Relaxed point defects in Y3Ni2PdTl3 (P-6)

Each is one defect in a periodic cell, named by the atoms that it adds and removes. Nearby atoms may have rearranged, and its site needn't be the most stable one. Unless it was free, the lattice is the bulk crystal's, which may come from another functional.

One interstitial H atom (HNi4Pd2Tl6Y6), relaxed in r2SCAN with the lattice free:
19
Lattice="0 0 -7.5157 -3.8128 -6.604 0 -3.8128 6.604 0" pbc="T T T"
Y -5.309 -4.004 -7.469
Ni -7.579 -0.062 -7.469
Y -4.501 -0.057 -7.469
H -3.766 2.139 -7.469
Y -5.3 3.874 -7.469
Ni -3.766 2.139 -5.726
Tl -1.915 -0.038 -5.586
Tl -6.577 1.624 -5.586
Tl -2.806 4.831 -5.586
Pd -3.766 -2.264 -5.53
Ni -7.579 -0.062 -3.711
Y -4.474 0.054 -3.711
Y -1.606 2.569 -3.711
Y -5.218 3.795 -3.711
Pd -3.766 -2.264 -1.892
Tl -1.915 -0.038 -1.836
Tl -6.577 1.624 -1.836
Tl -2.806 4.831 -1.836
Ni -3.766 2.139 -1.697
